Relaxed structures from a DFT study of interstitial H near the interface of amorphous Al2O3 on amorphous SiO2

They can include metastable forms and reference structures, such as a clean host or a free molecule. Learned potentials proposed many of the starting structures, and made any amorphous part.

A periodic cell (Al52HO148Si35, net moment 1 μB), relaxed in r2SCAN:
236
Lattice="11 0 0 0 11 0 0 0 24.3453" pbc="T T T"
Al 2.402 2.832 0.028
Al 2.157 8.99 0.021
O 0.835 2.026 0.147
O 4.016 2.121 0.063
Si 6.998 7.46 0.289
O 3.984 9.131 0.29
Si 8.762 5.235 0.421
O 3.141 6.16 0.364
Al 5.848 4.805 0.618
O 2.126 10.685 0.637
Al 10.43 2.898 0.794
Al 0.417 0.412 0.857
O 7.534 4.421 1.145
O 9.601 1.401 1.206
O 5.924 6.546 1.174
Al 9.802 7.792 1.195
O 8.028 8.331 1.244
O 9.463 6.086 1.635
O 1.814 8.164 1.555
Al 3.661 10.475 1.551
O 2.635 3.226 1.754
O 4.861 0.689 1.902
Al 2.368 6.503 1.878
Al 4.24 2.508 2.023
O 5.338 3.896 1.984
O 10.863 3.514 2.381
Al 8.501 1.24 2.57
O 10.497 8.522 2.571
O 0.463 10.907 2.588
O 1.169 5.505 2.651
O 7.408 10.863 2.723
Al 7.382 9.119 2.834
Al 10.311 5.161 2.921
Al 5.337 6.825 2.932
Al 1.208 9.268 2.857
Al 7.056 4.111 2.985
O 5.796 8.475 2.971
O 7.135 2.294 3.118
Al 1.543 3.657 3.086
O 3 9.999 3.128
O 3.583 6.57 3.228
Al 5.905 0.969 3.361
O 8.71 4.453 3.632
O 4.459 2.14 3.815
O 6.242 5.583 3.872
Al 0.272 0.926 4.011
O 9.533 1.347 4.007
O 1.617 2.016 3.954
O 8.393 8.408 4.066
O 10.245 6.242 4.3
Al 10.191 7.98 4.31
O 2.602 4.159 4.441
O 0.963 8.576 4.482
Al 3.826 10.351 4.655
O 5.538 10.834 4.695
Al 2.992 5.802 4.793
Al 3.123 2.428 5.001
Al 9.126 5.177 5.296
O 10.783 3.285 5.446
Al 9.32 2.35 5.456
O 0.216 10.906 5.507
O 2.975 0.568 5.63
O 3.539 8.849 5.582
Al 6.184 5.935 5.725
O 4.369 5.729 5.824
Al 7.863 8.206 5.768
O 7.964 6.377 5.902
Al 1.854 8.378 5.949
O 8.299 3.661 6.025
O 1.961 6.64 6.129
O 6.079 7.729 6.141
O 7.958 10.028 6.102
Al 6.491 0.03 6.236
O 9.82 8.319 6.179
Al 9.671 10.415 6.467
Al 1.585 0.18 6.61
O 6.543 1.672 6.611
O 3.48 3.023 6.705
O 10.246 5.485 6.719
O 9.428 1.217 6.784
Al 4.705 8.544 6.864
Al 10.934 3.935 7.034
O 6.067 4.624 7.029
Al 7.065 3.188 7.156
Al 4.31 4.585 7.281
O 5.597 9.991 7.269
O 1.667 9.528 7.351
Al 9.8 6.923 7.613
O 1.232 1.481 7.722
O 1.493 4.267 7.7
Al 1.81 5.976 7.828
O 10.113 10.467 8.207
Al 10.471 1.315 8.348
Al 2.472 2.843 8.253
O 3.507 5.899 8.342
O 10.086 3.113 8.385
O 0.432 6.973 8.47
O 8.739 8.12 8.528
O 3.973 8.752 8.508
O 8.675 5.698 8.749
O 7.323 3.302 8.962
O 4.224 3.649 8.997
Al 2.409 9.388 9.006
Al 5.691 9.604 9.002
Al 8.918 9.708 9.247
O 7.306 10.393 9.33
Al 8.944 4.054 9.352
Al 7.716 7.002 9.421
O 6.196 7.926 9.647
O 5.038 0.123 9.71
O 1.898 2.746 9.945
Al 5.803 3.658 9.851
O 2.405 10.865 9.961
Al 3.694 5.345 10.133
O 10.807 1.038 10.191
O 1.736 5.466 10.2
Al 0.66 6.887 10.246
O 1.877 8.22 10.306
O 5.604 5.3 10.417
Al 6.65 0.65 10.513
Al 1.559 1.249 10.805
O 8.271 1.24 10.932
O 9.749 4.169 10.9
O 9.492 9.874 10.863
O 5.892 2.409 11.12
O 3.989 6.879 11.129
Al 4.004 10.835 11.094
Si 9.626 0.424 11.222
O 7.767 6.76 11.158
Al 5.843 6.973 11.248
O 10.309 7.265 11.205
Al 1.498 3.967 11.286
Si 2.914 7.993 11.618
O 3.306 4.154 11.694
O 3.667 9.337 11.881
O 5.8 10.908 11.94
O 3.086 1.013 12.036
O 0.924 2.37 12.197
Si 9.041 7.085 12.167
O 7.568 3.987 12.258
Si 9.15 4.298 12.4
Si 6.416 2.958 12.614
O 0.889 4.95 12.63
O 10.158 0.634 12.737
O 1.985 7.382 12.771
O 6 7.747 12.831
O 9.243 5.759 13.066
O 8.568 8.252 13.18
Si 10.77 2.023 13.321
Si 3.687 4.024 13.288
O 9.712 3.207 13.421
O 5.291 3.857 13.355
Si 6.07 0.238 13.501
O 6.838 1.683 13.522
Si 1.642 5.99 13.569
Si 3.218 1.107 13.67
Si 7.069 8.408 13.832
O 3.084 2.686 14.009
O 3.069 5.315 14.054
O 6.863 10.013 14.147
O 4.622 0.496 14.177
O 2.083 0.184 14.35
O 0.704 6.442 14.783
O 0.169 1.775 14.863
O 7.038 7.739 15.312
Si 1.068 0.621 15.534
O 0.2 10.405 16.105
Si 0.049 6.506 16.232
O 9.836 5.451 16.446
O 10.45 7.983 16.525
O 1.952 1.236 16.722
Si 6.883 7.822 16.91
O 1.202 6.16 17.297
O 5.447 7.198 17.326
Si 10.733 9.383 17.265
O 7.077 9.401 17.393
O 8.164 1.169 17.586
O 7.87 6.749 17.613
O 1.654 3.603 17.738
Si 8.905 5.529 17.774
O 8.262 4.017 17.945
O 3.141 8.066 17.863
Si 1.912 2.062 18.086
O 9.464 9.962 18.062
Si 7.988 10.58 18.101
Si 1.903 5.106 18.275
O 3.484 5.494 18.29
Si 4.227 6.951 18.322
O 0.814 9.174 18.433
Si 8.095 2.518 18.556
O 3.337 1.925 18.851
Si 2.304 8.929 18.924
O 9.824 6.029 19.023
O 0.827 1.346 19.094
O 3.056 10.336 19.067
O 6.624 2.34 19.253
O 7.368 10.815 19.607
O 1.185 5.167 19.733
O 9.181 2.375 19.777
Si 3.448 0.661 19.859
O 4.663 7.194 19.882
Si 6.442 1.021 20.182
Si 10.745 5.662 20.306
O 2.317 8.133 20.337
O 4.942 0.522 20.351
Si 0.872 1.217 20.73
O 2.424 0.895 21.114
Si 9.818 3.029 21.131
O 9.785 4.612 21.082
Si 3.632 7.55 21.098
O 0.381 2.642 21.287
O 10.88 0.153 21.405
O 0.092 6.721 21.44
O 6.747 1.481 21.707
O 3.347 6.262 22.012
O 4.271 8.727 22.004
O 9.956 8.876 22.031
O 9.033 2.501 22.434
Si 0.042 7.809 22.607
Si 10.054 10.376 22.574
H 5.153 3.308 22.732
O 8.563 10.97 22.785
Si 7.917 1.433 22.853
O 1.52 8.411 22.905
O 2.405 4.112 23.235
O 5.215 10.86 23.189
Si 3.415 5.345 23.34
Si 4.97 9.317 23.312
Al 5.378 1.527 23.502
O 4.993 4.788 23.462
O 6.297 8.433 23.603
O 7.897 6.319 23.878
O 10.484 7.34 24.042
O 10.736 10.326 24.034
O 7.003 1.825 24.118
O 9.82 4.218 24.2

A periodic cell (Al52HO148Si35, net moment 1 μB), relaxed in r2SCAN:
236
Lattice="11 0 0 0 11 0 0 0 24.3453" pbc="T T T"
Al 2.168 8.844 0.026
Al 5.443 1 0.097
Al 2.516 2.837 0.088
O 0.988 2 0.25
O 2.842 6.184 0.274
Si 7.09 7.396 0.261
O 3.997 8.873 0.301
O 4.147 2.172 0.402
Al 6.133 4.623 0.407
Si 8.933 5.207 0.437
O 2.213 10.547 0.646
Al 0.524 0.364 0.84
Al 10.537 2.886 0.81
O 6.056 6.438 1.109
O 9.707 1.4 1.221
O 7.78 4.373 1.248
Al 9.849 7.799 1.221
O 8.079 8.306 1.233
O 1.807 8.124 1.621
Al 3.72 10.186 1.585
O 5.128 0.23 1.714
O 2.631 3.563 1.731
O 9.605 6.084 1.66
Al 2.346 6.454 1.923
O 5.473 4.09 1.978
Al 4.213 2.932 2.12
O 10.912 3.569 2.39
Al 8.556 1.237 2.537
O 10.488 8.567 2.607
O 0.535 10.902 2.584
O 7.512 10.826 2.74
Al 5.426 6.716 2.834
Al 7.405 9.077 2.812
O 1.206 5.559 2.912
O 5.821 8.4 2.891
Al 1.213 9.256 2.89
O 7.135 2.268 3.039
Al 7.157 4.127 2.987
Al 10.331 5.173 3.011
Al 1.547 3.698 3.147
Al 5.955 0.876 3.236
O 3.664 6.494 3.159
O 3.033 9.937 3.172
O 4.443 2.01 3.609
O 8.777 4.406 3.73
O 1.657 2.026 3.907
O 6.34 5.584 3.909
Al 0.303 0.935 3.988
O 9.573 1.383 3.989
O 8.376 8.396 4.09
Al 10.182 8.015 4.338
O 2.781 4.1 4.395
O 10.195 6.287 4.351
O 0.968 8.575 4.511
O 5.56 10.832 4.648
Al 3.025 5.787 4.749
Al 3.862 10.313 4.675
Al 3.168 2.372 4.972
Al 9.376 2.386 5.44
O 10.87 3.286 5.447
Al 9.129 5.211 5.362
O 0.245 10.924 5.49
O 3.005 0.561 5.604
O 3.553 8.829 5.604
Al 6.206 5.959 5.735
O 4.39 5.745 5.81
Al 7.873 8.232 5.799
O 7.989 6.407 5.998
Al 1.867 8.352 5.964
O 8.37 3.675 6.095
O 1.98 6.61 6.111
O 7.969 10.055 6.11
Al 6.5 0.049 6.209
O 6.095 7.751 6.154
O 9.831 8.363 6.192
Al 9.689 10.436 6.462
Al 1.609 0.175 6.6
O 6.546 1.696 6.564
O 3.52 2.996 6.674
O 10.293 5.49 6.744
O 9.467 1.24 6.766
Al 4.718 8.544 6.885
Al 10.976 3.933 7.042
O 6.084 4.623 7.012
Al 7.084 3.19 7.155
Al 4.324 4.585 7.257
O 5.588 10.022 7.25
O 1.687 9.529 7.351
Al 9.808 6.931 7.623
O 1.268 1.475 7.716
O 1.545 4.258 7.688
Al 1.829 5.973 7.829
Al 2.518 2.832 8.248
O 10.126 10.485 8.203
Al 10.502 1.323 8.345
O 3.533 5.908 8.332
O 10.125 3.121 8.394
O 0.456 6.992 8.463
O 8.751 8.136 8.531
O 3.99 8.769 8.522
O 8.695 5.712 8.757
O 7.339 3.308 8.959
O 4.242 3.644 8.971
Al 2.419 9.396 9.015
Al 5.703 9.634 8.994
Al 8.928 9.728 9.243
Al 8.964 4.061 9.344
O 7.318 10.419 9.317
Al 7.728 7.017 9.421
O 6.21 7.949 9.642
O 5.049 0.143 9.711
Al 5.814 3.67 9.842
O 1.922 2.751 9.936
O 2.419 10.874 9.963
Al 3.706 5.365 10.128
O 10.826 1.046 10.188
O 1.748 5.477 10.178
Al 0.669 6.899 10.244
O 1.885 8.23 10.317
O 5.609 5.315 10.4
Al 6.663 0.668 10.515
Al 1.576 1.26 10.806
O 8.285 1.254 10.933
O 9.759 4.181 10.894
O 9.499 9.889 10.86
O 5.901 2.424 11.114
O 3.994 6.892 11.133
Al 4.017 10.844 11.1
Si 9.642 0.438 11.221
O 7.771 6.774 11.157
Al 5.85 6.992 11.245
O 10.313 7.277 11.198
Al 1.511 3.98 11.273
Si 2.92 8.004 11.634
O 3.316 4.171 11.685
O 3.676 9.348 11.888
O 5.811 10.921 11.94
O 3.09 1.018 12.04
O 0.935 2.393 12.185
O 7.572 4.004 12.246
Si 9.047 7.099 12.166
Si 9.155 4.312 12.391
Si 6.422 2.975 12.61
O 0.897 4.973 12.608
O 10.18 0.65 12.733
O 1.992 7.397 12.79
O 6.005 7.761 12.83
O 9.251 5.77 13.06
O 8.571 8.259 13.185
Si 10.784 2.046 13.312
O 5.297 3.876 13.347
Si 3.693 4.037 13.282
O 9.714 3.22 13.409
Si 6.079 0.251 13.503
O 6.842 1.698 13.518
Si 1.638 5.997 13.575
Si 3.223 1.117 13.676
Si 7.072 8.417 13.839
O 3.095 2.697 14.002
O 3.068 5.322 14.052
O 6.872 10.025 14.147
O 4.629 0.505 14.176
O 2.087 0.2 14.362
O 0.691 6.414 14.797
O 0.192 1.819 14.852
O 7.026 7.747 15.318
Si 1.055 0.643 15.532
O 0.14 10.44 16.055
Si 0.002 6.522 16.232
O 9.796 5.463 16.471
O 10.401 8.008 16.474
O 1.922 1.232 16.744
Si 6.853 7.827 16.918
Si 10.68 9.411 17.215
O 1.133 6.215 17.334
O 5.414 7.193 17.32
O 7.032 9.406 17.399
O 8.132 1.183 17.618
O 7.835 6.754 17.631
O 1.62 3.635 17.671
Si 8.865 5.529 17.803
O 3.123 8.111 17.835
O 8.232 4.015 17.986
O 9.417 9.968 18.034
Si 1.876 2.106 18.081
Si 7.941 10.589 18.115
Si 1.84 5.122 18.264
O 3.418 5.518 18.264
Si 4.175 6.966 18.296
O 0.786 9.219 18.358
Si 8.044 2.519 18.606
O 3.293 1.991 18.866
Si 2.273 9.002 18.864
O 3.008 10.415 19.004
O 0.766 1.445 19.093
O 9.771 6.022 19.066
O 6.562 2.335 19.271
O 7.316 10.809 19.614
O 1.122 5.117 19.727
Si 3.414 0.707 19.855
O 9.101 2.368 19.857
O 4.579 7.18 19.87
Si 6.402 1.02 20.224
Si 10.695 5.622 20.336
O 2.263 8.236 20.295
O 4.896 0.514 20.354
Si 0.816 1.239 20.719
O 2.368 0.916 21.094
O 9.728 4.593 21.131
Si 3.527 7.567 21.055
Si 9.725 3.005 21.227
O 10.84 0.111 21.311
O 0.292 2.608 21.378
O 0.085 6.671 21.472
O 6.748 1.476 21.714
O 3.09 6.255 21.892
O 4.276 8.623 22.018
O 9.962 8.849 22.032
O 8.951 2.488 22.548
Si 10.055 10.371 22.529
H 5.258 4.697 22.618
Si 0.058 7.803 22.6
O 8.556 10.921 22.738
Si 7.841 1.357 22.882
O 1.545 8.399 22.86
O 2.515 3.989 23.168
Si 3.195 5.423 23.26
Si 4.981 9.176 23.335
O 5.148 10.747 23.31
O 4.886 5.166 23.386
O 6.358 8.349 23.568
O 8.065 6.288 23.888
O 10.795 10.383 23.963
O 10.571 7.388 24.079
O 10.023 4.234 24.189
O 7.08 1.533 24.292

A periodic cell (Al52HO148Si35, charge -1), relaxed in r2SCAN:
236
Lattice="11 0 0 0 11 0 0 0 24.3453" pbc="T T T"
Al 2.4 2.934 0.134
Al 2.41 8.586 0.057
O 3.933 2.103 0.199
O 2.986 6.512 0.241
O 0.896 1.994 0.28
Si 7.049 7.403 0.293
Si 8.847 5.2 0.446
O 4.197 8.997 0.402
Al 5.943 4.679 0.581
O 2.292 10.453 0.564
Al 0.757 0.288 0.771
Al 10.417 2.837 0.858
O 9.312 1.578 1.183
O 7.626 4.38 1.181
O 5.996 6.481 1.19
Al 9.822 7.794 1.233
O 8.043 8.294 1.28
Al 3.771 10.385 1.555
O 9.514 6.077 1.67
O 1.837 8.116 1.674
O 2.694 3.361 1.845
Al 2.376 6.461 1.922
O 4.888 0.649 1.975
Al 4.264 2.485 2.025
O 5.422 3.843 2.002
O 10.9 3.487 2.436
O 0.558 10.928 2.524
Al 8.461 1.242 2.614
O 10.503 8.56 2.603
O 1.188 5.497 2.734
O 7.402 10.84 2.787
Al 5.398 6.764 2.917
Al 7.39 9.096 2.853
Al 1.241 9.271 2.874
Al 7.086 4.075 3.003
Al 10.332 5.136 2.954
O 5.816 8.423 3.026
O 3.036 9.978 3.144
Al 1.556 3.649 3.156
O 3.643 6.476 3.212
O 7.136 2.276 3.267
Al 5.901 0.96 3.418
O 8.742 4.422 3.673
O 4.465 2.138 3.847
O 6.287 5.549 3.909
Al 0.301 0.909 3.97
O 9.566 1.311 4.006
O 1.65 1.989 3.977
O 8.406 8.393 4.093
O 10.25 6.24 4.322
Al 10.208 7.978 4.319
O 2.59 4.134 4.536
O 0.981 8.574 4.501
Al 3.845 10.332 4.667
Al 3.026 5.775 4.798
O 5.548 10.822 4.751
Al 3.144 2.404 5.027
Al 9.146 5.165 5.316
Al 9.348 2.341 5.435
O 10.812 3.274 5.448
O 0.237 10.892 5.488
O 3.559 8.829 5.599
O 2.999 0.544 5.655
Al 6.212 5.913 5.743
O 4.396 5.706 5.844
Al 7.879 8.193 5.787
O 7.995 6.364 5.952
Al 1.875 8.363 5.957
O 8.335 3.642 6.06
O 1.989 6.626 6.129
O 7.975 10.012 6.135
O 6.102 7.705 6.169
O 9.846 8.313 6.195
Al 6.507 0.014 6.272
Al 9.692 10.406 6.456
Al 1.593 0.163 6.604
O 6.557 1.644 6.694
O 3.513 2.987 6.741
O 10.284 5.467 6.73
O 9.458 1.208 6.774
Al 4.724 8.522 6.875
Al 10.956 3.91 7.037
O 6.093 4.602 7.056
Al 7.097 3.17 7.18
Al 4.333 4.558 7.293
O 5.617 9.962 7.294
O 1.68 9.515 7.361
Al 9.825 6.912 7.606
O 1.249 1.456 7.731
O 1.512 4.241 7.715
Al 1.828 5.953 7.81
O 10.126 10.457 8.205
Al 10.489 1.296 8.345
Al 2.488 2.816 8.264
O 3.517 5.872 8.35
O 10.114 3.091 8.396
O 0.461 6.952 8.471
O 8.766 8.098 8.536
O 3.987 8.726 8.523
O 8.713 5.676 8.76
O 7.358 3.29 8.989
O 4.245 3.635 9.024
Al 2.424 9.37 9.01
Al 5.706 9.573 9.017
Al 8.937 9.688 9.243
Al 8.98 4.035 9.364
Al 7.746 6.975 9.419
O 7.322 10.359 9.35
O 6.22 7.891 9.64
O 5.054 0.092 9.727
Al 5.831 3.637 9.861
O 1.923 2.716 9.96
O 2.423 10.839 9.982
Al 3.711 5.309 10.133
O 10.827 1.016 10.196
O 1.754 5.435 10.226
Al 0.684 6.858 10.244
O 1.893 8.199 10.309
O 5.627 5.274 10.428
Al 6.668 0.621 10.521
Al 1.577 1.221 10.819
O 8.291 1.207 10.94
O 9.797 4.141 10.91
O 9.521 9.846 10.857
O 5.917 2.381 11.126
O 4.005 6.852 11.118
Al 4.021 10.807 11.113
Si 9.649 0.395 11.223
O 7.792 6.725 11.155
Al 5.859 6.945 11.229
O 10.335 7.232 11.207
Al 1.523 3.936 11.302
Si 2.933 7.963 11.615
O 3.337 4.124 11.701
O 3.685 9.306 11.891
O 5.82 10.886 11.953
O 3.107 0.979 12.066
O 0.947 2.332 12.213
O 7.606 3.956 12.247
Si 9.065 7.052 12.163
Si 9.187 4.268 12.406
Si 6.454 2.93 12.614
O 10.178 0.598 12.739
O 0.926 4.903 12.661
O 2.006 7.348 12.766
O 6.011 7.747 12.789
O 9.271 5.729 13.069
O 8.585 8.221 13.169
Si 10.791 1.982 13.334
Si 3.73 4.007 13.291
O 9.736 3.171 13.427
O 5.333 3.833 13.356
Si 6.107 0.215 13.51
O 6.882 1.657 13.522
Si 1.682 5.96 13.578
Si 3.258 1.096 13.698
Si 7.081 8.377 13.807
O 3.125 2.676 14.02
O 3.123 5.305 14.05
O 6.895 9.981 14.143
O 4.668 0.488 14.195
O 2.142 0.19 14.421
O 0.755 6.409 14.794
O 0.175 1.73 14.874
O 7.005 7.656 15.253
Si 1.114 0.635 15.593
Si 0.083 6.492 16.235
O 0.305 10.383 16.166
O 9.887 5.418 16.439
O 10.464 7.971 16.465
O 1.948 1.337 16.763
Si 6.903 7.792 16.854
O 7.141 9.385 17.232
O 1.233 6.201 17.315
O 5.475 7.203 17.34
Si 10.766 9.334 17.269
O 8.257 1.153 17.531
O 7.9 6.725 17.544
Si 8.92 5.496 17.744
O 1.62 3.665 17.829
O 8.245 3.999 17.877
O 3.191 8.113 17.895
O 9.488 9.922 18.029
Si 8.021 10.556 17.999
Si 1.868 2.116 18.161
Si 1.912 5.17 18.338
O 3.498 5.541 18.341
Si 4.263 6.989 18.358
Si 8.092 2.499 18.51
O 0.791 9.036 18.463
Si 2.308 8.958 18.938
O 3.275 1.991 18.956
O 9.813 6.002 19.004
O 2.92 10.432 18.977
O 0.751 1.377 19.111
O 6.587 2.249 19.095
O 7.321 10.724 19.452
O 9.145 2.458 19.764
O 1.196 5.296 19.788
Si 3.398 0.667 19.888
O 4.716 7.251 19.909
Si 6.41 0.934 20.048
O 4.92 0.381 20.221
Si 10.725 5.744 20.328
O 2.387 8.226 20.377
Si 0.788 1.214 20.753
O 2.324 0.801 21.119
Si 9.773 3.085 21.143
O 9.812 4.675 21.12
Si 3.678 7.585 21.129
O 0.334 2.659 21.305
O 10.729 0.214 21.43
O 10.993 6.886 21.4
O 6.875 1.351 21.492
H 4.443 2.301 21.996
O 3.336 6.263 21.968
O 4.303 8.701 22.116
O 9.862 8.968 22.169
O 8.93 2.611 22.42
Si 0.003 7.904 22.648
Si 9.947 10.488 22.677
Si 7.775 1.552 22.809
O 8.492 0.114 22.991
O 1.5 8.436 22.954
Al 5.071 1.616 23.275
O 5.261 10.865 23.299
O 2.317 4.268 23.417
Si 3.394 5.45 23.369
Si 5.091 9.313 23.376
O 4.903 4.903 23.602
O 6.419 8.394 23.572
O 6.698 2.135 23.852
O 7.96 6.262 23.895
O 10.487 7.355 24.074
O 10.713 10.441 24.081
O 9.945 4.217 24.246

A periodic cell (Al52HO148Si35, charge -1), relaxed in r2SCAN:
236
Lattice="11 0 0 0 11 0 0 0 24.3453" pbc="T T T"
Al 5.347 0.951 0.118
Al 2.504 2.926 0.123
Al 2.269 8.383 0.054
O 2.522 6.42 0.157
Si 7.189 7.412 0.245
Al 6.1 4.651 0.313
O 4.114 8.671 0.323
O 1.059 1.961 0.377
Si 8.976 5.179 0.444
O 4.085 2.155 0.451
O 2.296 10.276 0.607
Al 0.807 0.235 0.738
Al 10.538 2.835 0.835
O 6.169 6.464 1.097
O 9.514 1.517 1.2
Al 9.877 7.791 1.249
O 7.814 4.415 1.273
O 8.125 8.336 1.262
Al 3.77 9.987 1.586
O 5.097 0.155 1.725
O 9.714 6.064 1.652
O 2.669 3.717 1.755
O 1.89 8.046 1.786
Al 2.346 6.346 1.945
O 5.555 4.054 1.951
Al 4.231 2.986 2.116
O 10.961 3.577 2.396
Al 8.509 1.256 2.549
O 0.584 10.901 2.506
O 10.504 8.582 2.629
Al 5.476 6.69 2.784
Al 7.397 9.083 2.809
O 7.481 10.829 2.76
O 5.811 8.394 2.901
Al 1.238 9.248 2.9
Al 7.174 4.114 2.951
Al 10.348 5.15 3.042
O 7.11 2.261 3.111
O 1.254 5.549 3.082
O 3.726 6.39 3.102
Al 5.923 0.864 3.223
Al 1.564 3.677 3.187
O 3.045 9.924 3.19
O 4.429 2.01 3.589
O 8.8 4.359 3.756
Al 0.305 0.911 3.919
O 1.666 2 3.905
O 6.373 5.583 3.905
O 9.584 1.37 3.972
O 8.368 8.415 4.099
O 10.152 6.303 4.348
Al 10.178 8.03 4.338
O 2.81 4.052 4.433
O 0.953 8.601 4.538
Al 3.006 5.761 4.697
Al 3.861 10.307 4.679
O 5.548 10.845 4.666
Al 3.184 2.344 4.973
Al 9.386 2.421 5.386
O 10.883 3.318 5.427
Al 9.111 5.223 5.363
O 0.239 10.933 5.462
O 3.01 0.554 5.619
O 3.548 8.827 5.617
Al 6.191 5.962 5.713
O 4.37 5.746 5.788
Al 7.863 8.241 5.798
O 7.978 6.415 6.016
Al 1.866 8.35 5.965
O 8.381 3.681 6.119
O 1.97 6.607 6.089
O 7.958 10.068 6.119
Al 6.486 0.059 6.214
O 6.086 7.752 6.157
O 9.816 8.368 6.199
Al 9.678 10.47 6.431
Al 1.593 0.177 6.582
O 6.524 1.694 6.621
O 9.475 1.272 6.731
O 3.523 2.979 6.695
O 10.29 5.503 6.743
Al 4.713 8.541 6.889
Al 10.963 3.942 7.03
O 6.07 4.627 7.004
Al 7.08 3.199 7.156
Al 4.31 4.59 7.236
O 5.583 10.019 7.257
O 1.675 9.533 7.352
Al 9.8 6.95 7.605
O 1.259 1.473 7.711
O 1.533 4.26 7.688
Al 1.817 5.977 7.787
Al 2.505 2.833 8.243
O 10.101 10.51 8.181
Al 10.49 1.338 8.321
O 3.513 5.916 8.32
O 10.123 3.132 8.394
O 0.456 6.995 8.455
O 8.745 8.143 8.534
O 3.982 8.77 8.53
O 8.695 5.722 8.76
O 7.334 3.324 8.964
O 4.229 3.67 8.987
Al 2.407 9.394 9.011
Al 5.689 9.635 8.996
Al 8.914 9.742 9.221
Al 8.96 4.071 9.338
O 7.302 10.424 9.321
Al 7.725 7.023 9.42
O 6.204 7.952 9.648
O 5.031 0.142 9.718
Al 5.809 3.678 9.841
O 1.919 2.748 9.938
O 2.403 10.865 9.973
Al 3.697 5.36 10.112
O 10.812 1.053 10.177
O 1.742 5.47 10.199
Al 0.666 6.891 10.231
O 1.877 8.226 10.32
O 5.607 5.319 10.406
Al 6.647 0.67 10.515
Al 1.561 1.257 10.801
O 9.495 9.891 10.838
O 8.271 1.252 10.935
O 9.746 4.178 10.896
O 5.893 2.427 11.114
O 3.987 6.887 11.132
Al 4 10.835 11.104
Si 9.632 0.439 11.206
O 7.769 6.772 11.156
Al 5.844 6.99 11.245
O 10.316 7.268 11.197
Al 1.511 3.975 11.284
Si 2.909 7.994 11.636
O 3.313 4.161 11.696
O 3.665 9.339 11.897
O 5.799 10.918 11.941
O 3.079 1.01 12.049
O 0.926 2.382 12.187
Si 9.047 7.095 12.16
O 7.563 4.003 12.26
Si 9.148 4.308 12.393
Si 6.414 2.971 12.612
O 0.894 4.955 12.632
O 10.169 0.64 12.72
O 1.986 7.385 12.797
O 6.008 7.753 12.835
O 9.248 5.767 13.06
O 8.575 8.261 13.174
Si 10.772 2.031 13.31
Si 3.685 4.03 13.291
O 9.707 3.209 13.407
O 5.29 3.866 13.358
Si 6.071 0.244 13.503
O 6.834 1.692 13.517
Si 1.632 5.989 13.591
Si 3.214 1.109 13.684
Si 7.079 8.412 13.84
O 3.086 2.69 14.009
O 3.066 5.316 14.063
O 6.868 10.019 14.143
O 4.623 0.498 14.18
O 2.081 0.194 14.376
O 0.165 1.79 14.85
O 0.69 6.407 14.817
O 7.056 7.744 15.317
Si 1.056 0.646 15.553
O 0.173 10.441 16.12
Si 0.003 6.527 16.257
O 9.803 5.463 16.503
O 10.4 8.016 16.479
O 1.931 1.289 16.727
Si 6.87 7.824 16.92
O 5.428 7.178 17.285
Si 10.691 9.398 17.262
O 1.132 6.239 17.361
O 7.049 9.405 17.393
O 8.15 1.181 17.638
O 7.852 6.762 17.647
O 1.6 3.664 17.7
Si 8.87 5.526 17.838
O 3.155 8.11 17.823
O 8.215 4.019 17.989
Si 1.855 2.129 18.087
O 9.424 9.962 18.069
Si 7.945 10.589 18.136
Si 1.837 5.146 18.299
O 3.42 5.519 18.255
Si 4.2 6.956 18.286
O 0.788 9.149 18.402
Si 8.026 2.524 18.625
O 3.258 1.987 18.886
Si 2.295 8.961 18.882
O 2.982 10.402 18.989
O 0.72 1.458 19.055
O 9.77 6.008 19.104
O 6.532 2.319 19.247
O 7.281 10.805 19.613
O 1.13 5.157 19.763
O 4.642 7.149 19.842
Si 3.37 0.689 19.861
O 9.066 2.406 19.881
Si 6.364 1.02 20.225
O 2.337 8.167 20.289
O 4.857 0.51 20.355
Si 10.7 5.643 20.393
Si 0.745 1.222 20.682
O 2.289 0.867 21.07
Si 3.608 7.5 21.062
O 10.705 0.115 21.191
O 9.746 4.602 21.183
Si 9.699 3.014 21.267
O 0.263 2.587 21.378
O 0.069 6.713 21.515
O 6.716 1.481 21.703
O 3.209 6.203 21.92
O 4.37 8.566 21.998
O 9.957 8.88 22.08
Si 10.001 10.429 22.5
O 8.921 2.472 22.566
Si 0.119 7.887 22.615
O 1.616 8.466 22.803
O 8.486 10.925 22.751
Si 7.778 1.372 22.906
O 2.266 4.083 23.241
Si 3.17 5.41 23.335
Si 5.029 9.103 23.344
O 5.08 10.684 23.345
H 6.864 4.152 23.355
O 6.467 8.367 23.542
O 4.595 5.017 23.88
O 8.249 6.373 23.912
O 10.813 10.583 23.864
O 10.067 4.202 24.201
O 10.746 7.557 24.156
O 6.953 1.548 24.277
